Relaxed crystal structures

Sb3S4Cl (Cc), relaxed in HSE06:
{"group": "Cc", "cell": {"a": 19.033, "b": 6.591, "c": 11.083, "beta": 129.42}, "sites": [["Sb", "4a", 0, -0.0054, 0], ["Sb", "4a", 0.0873, 0.4389, 0.2301], ["Sb", "4a", 0.2161, 0.033, 0.918], ["S", "4a", 0.0261, 0.1034, 0.24], ["S", "4a", 0.0426, 0.3334, 0.9783], ["S", "4a", 0.1514, 0.1707, 0.6556], ["S", "4a", 0.245, 0.3169, 0.3955], ["Cl", "4a", 0.3692, 0.1262, 0.0142]]}

Sb3S4Cl (C2/m), relaxed in HSE06:
{"group": "C2/m", "cell": {"a": 21.077, "b": 3.82, "c": 11.799, "beta": 94.25}, "sites": [["Sb", "4i", 0.3193, 0, 0.9339], ["Sb", "4i", 0.097, 0, 0.7894], ["Sb", "4i", 0.3174, 0, 0.439], ["S", "4i", 0.2774, 0, 0.1194], ["S", "4i", 0.0978, 0, -0.0015], ["S", "4i", 0.4782, 0, 0.2347], ["S", "4i", 0.2673, 0, 0.6206], ["Cl", "4i", 0.1066, 0, 0.4623]]}
